Relaxed structures: Cu5Sn4 with Au on 7 of 15 Cu sites and Zn on 5 of 12 Sn sites

The cell and atoms relaxed within their starting symmetry. The learned potential PET-MAD chose the sites of any additives.

The crystal (Au7Cu8Sn7Zn5), relaxed in r2SCAN:
27
Lattice="7.2184 -0.0128 -0.0052 -3.6204 6.2328 0.031 -0.0075 -0.0517 10.7231" pbc="T T T"
Cu 2.247 0.057 0.022
Zn 0.991 2.17 0.179
Cu 3.402 2.005 1.248
Cu -0.354 4.234 1.311
Cu 3.63 6.142 1.27
Sn 2.053 4.094 2.329
Sn 5.938 1.897 2.359
Zn 2.308 0.129 2.571
Cu 4.657 4.174 2.596
Au 3.469 2.024 3.902
Au -0.196 4.232 3.941
Au 3.5 6.178 3.955
Sn 1.092 2.046 5.334
Sn 4.697 0.025 5.401
Sn 4.652 4.125 5.511
Au -0.102 4.138 6.791
Au 7.054 -0.041 6.896
Au 3.496 2.043 6.919
Zn -1.292 6.083 8.143
Cu 1.062 2.032 8.178
Zn 5.715 1.893 8.335
Zn 2.365 4.217 8.301
Cu 0.012 0.076 9.462
Cu 3.265 1.928 9.466
Au -0.112 4.019 9.492
Sn 4.481 3.956 10.498
Sn 4.87 0.013 10.641
